Relaxed structures: Cm AlGa3N4(010) [wurtzite (11-20)] on F-43m SiGe(110)

2 cells of AlGa3N4(010) on 5 of SiGe(110), with [001] along [001]; the film is strained by +1.0% and −4.8% in the plane and +1.2% along its normal. The learned potential PET-MAD placed the film on the substrate, for up to three pairs of terminations. DFT then relaxed up to 6 Å on each side of the interface, with the rest of the substrate held and the rest of the film rigid, and the same atoms of each slab alone.

The strained slab of Cm AlGa3N4(010) [wurtzite (11-20)] alone (24 Al, 72 Ga and 96 N atoms), relaxed in r2SCAN+rVV10:
192
Lattice="0 5.5305 0 -19.5533 0 0 0 0 30.72" pbc="T T F"
N -15.876 3.072 6.496
N -10.902 3.051 6.532
N -6.099 3.072 6.496
N -1.125 3.051 6.532
N -18.294 1.174 6.57
N -13.42 1.152 6.614
N -8.518 1.173 6.57
N -3.643 1.152 6.614
Ga -16.485 1.33 6.745
Ga -6.709 1.33 6.746
Ga -11.608 1.357 6.742
Ga -1.831 1.357 6.743
Al -18.926 2.848 6.782
Al -9.149 2.848 6.782
Ga -14.07 2.878 6.753
Ga -4.293 2.878 6.753
Ga -18.835 0.232 8.133
Al -13.943 0.246 8.145
Ga -9.058 0.232 8.133
Al -4.166 0.246 8.145
Ga -11.497 3.944 8.11
Ga -1.72 3.944 8.11
Ga -16.403 3.954 8.115
Ga -6.627 3.954 8.115
N -15.806 0.249 8.162
N -6.03 0.249 8.162
N -10.964 0.252 8.161
N -1.187 0.252 8.161
N -18.321 3.897 8.19
N -8.544 3.897 8.19
N -13.412 3.979 8.168
N -3.636 3.979 8.168
N -13.445 1.128 9.774
N -3.668 1.128 9.774
N -18.309 1.196 9.769
Ga -16.392 1.17 9.78
Ga -11.52 1.177 9.776
N -8.532 1.196 9.769
Ga -6.615 1.17 9.78
Ga -1.744 1.177 9.776
Al -18.841 3.007 9.789
N -15.861 3.025 9.751
Ga -13.949 3.01 9.781
N -10.932 3.018 9.755
Al -9.064 3.007 9.789
N -6.085 3.025 9.751
Ga -4.172 3.01 9.781
N -1.155 3.018 9.755
Ga -18.839 0.248 11.363
N -15.813 0.241 11.364
Al -13.947 0.249 11.366
N -10.973 0.246 11.363
Ga -9.062 0.248 11.363
N -6.036 0.241 11.364
Al -4.17 0.249 11.366
N -1.196 0.246 11.363
N -18.33 3.901 11.37
Ga -16.406 3.935 11.356
Ga -11.498 3.925 11.357
N -8.554 3.901 11.37
Ga -6.629 3.935 11.356
Ga -1.722 3.925 11.357
N -13.416 3.971 11.367
N -3.639 3.971 11.367
N -13.441 1.136 12.959
N -3.664 1.136 12.959
N -18.311 1.207 12.96
Ga -16.392 1.158 12.959
Ga -11.517 1.169 12.959
N -8.534 1.207 12.96
Ga -6.615 1.158 12.959
Ga -1.741 1.169 12.959
Al -18.836 3.019 12.959
N -15.864 3.01 12.959
Ga -13.95 3.016 12.96
N -10.926 3.003 12.959
Al -9.059 3.019 12.959
N -6.087 3.01 12.959
Ga -4.173 3.016 12.96
N -1.149 3.003 12.959
N -15.814 0.238 14.558
N -10.975 0.245 14.558
N -6.037 0.238 14.558
N -1.199 0.245 14.558
Ga -18.838 0.251 14.559
Al -13.947 0.254 14.559
Ga -9.062 0.251 14.559
Al -4.171 0.254 14.559
N -18.329 3.901 14.559
Ga -16.406 3.934 14.558
Ga -11.504 3.923 14.558
N -8.552 3.901 14.559
Ga -6.629 3.934 14.558
Ga -1.727 3.923 14.558
N -13.423 3.973 14.559
N -3.646 3.973 14.559
N -13.441 1.136 16.158
N -3.664 1.136 16.158
N -18.311 1.207 16.158
Ga -16.392 1.158 16.157
Ga -11.517 1.169 16.157
N -8.534 1.207 16.158
Ga -6.615 1.158 16.157
Ga -1.741 1.169 16.157
Al -18.836 3.019 16.158
N -15.864 3.01 16.157
Ga -13.95 3.016 16.158
N -10.926 3.003 16.157
Al -9.059 3.019 16.158
N -6.087 3.01 16.157
Ga -4.173 3.016 16.158
N -1.149 3.003 16.157
N -15.814 0.238 17.757
N -10.975 0.245 17.757
N -6.037 0.238 17.757
N -1.199 0.245 17.757
Ga -18.838 0.251 17.757
Al -13.947 0.254 17.757
Ga -9.062 0.251 17.757
Al -4.171 0.254 17.757
N -18.329 3.901 17.757
Ga -16.406 3.934 17.756
Ga -11.504 3.923 17.757
N -8.552 3.901 17.757
Ga -6.629 3.934 17.756
Ga -1.727 3.923 17.757
N -13.423 3.973 17.758
N -3.646 3.973 17.758
N -13.441 1.136 19.356
N -3.664 1.136 19.356
N -18.311 1.207 19.357
Ga -16.392 1.158 19.356
Ga -11.517 1.169 19.356
N -8.534 1.207 19.357
Ga -6.615 1.158 19.356
Ga -1.741 1.169 19.356
Al -18.836 3.019 19.356
N -15.864 3.01 19.356
Ga -13.95 3.016 19.357
N -10.926 3.003 19.356
Al -9.059 3.019 19.356
N -6.087 3.01 19.356
Ga -4.173 3.016 19.357
N -1.149 3.003 19.356
Ga -18.839 0.244 20.933
Al -13.954 0.246 20.93
Ga -9.062 0.244 20.933
Al -4.177 0.246 20.93
Ga -16.409 3.944 20.935
Ga -11.507 3.937 20.931
Ga -6.632 3.944 20.935
Ga -1.73 3.937 20.931
N -15.823 0.255 20.964
N -10.978 0.262 20.97
N -6.046 0.255 20.964
N -1.202 0.262 20.97
N -18.335 3.895 20.951
N -8.558 3.895 20.951
N -13.425 3.965 20.954
N -3.648 3.965 20.954
N -13.436 1.137 22.531
N -3.659 1.137 22.531
N -18.306 1.211 22.549
N -8.53 1.211 22.549
Ga -16.389 1.183 22.603
Ga -11.52 1.194 22.6
Ga -6.613 1.183 22.603
Ga -1.743 1.194 22.6
Al -18.831 3.008 22.57
N -15.858 3.02 22.553
Ga -13.951 3.002 22.583
N -10.919 3.02 22.555
Al -9.054 3.008 22.57
N -6.082 3.02 22.553
Ga -4.175 3.002 22.583
N -1.142 3.02 22.555
Ga -18.96 0.095 23.947
Al -14.043 0.088 23.927
Ga -9.183 0.095 23.947
Al -4.266 0.088 23.927
Ga -11.608 4.11 23.95
Ga -1.831 4.11 23.95
Ga -16.497 4.136 23.956
Ga -6.72 4.136 23.956
N -18.303 3.904 24.108
N -8.527 3.904 24.108
N -15.792 0.294 24.185
N -10.984 0.311 24.219
N -6.015 0.294 24.185
N -1.207 0.311 24.219
N -13.411 3.945 24.15
N -3.634 3.945 24.15
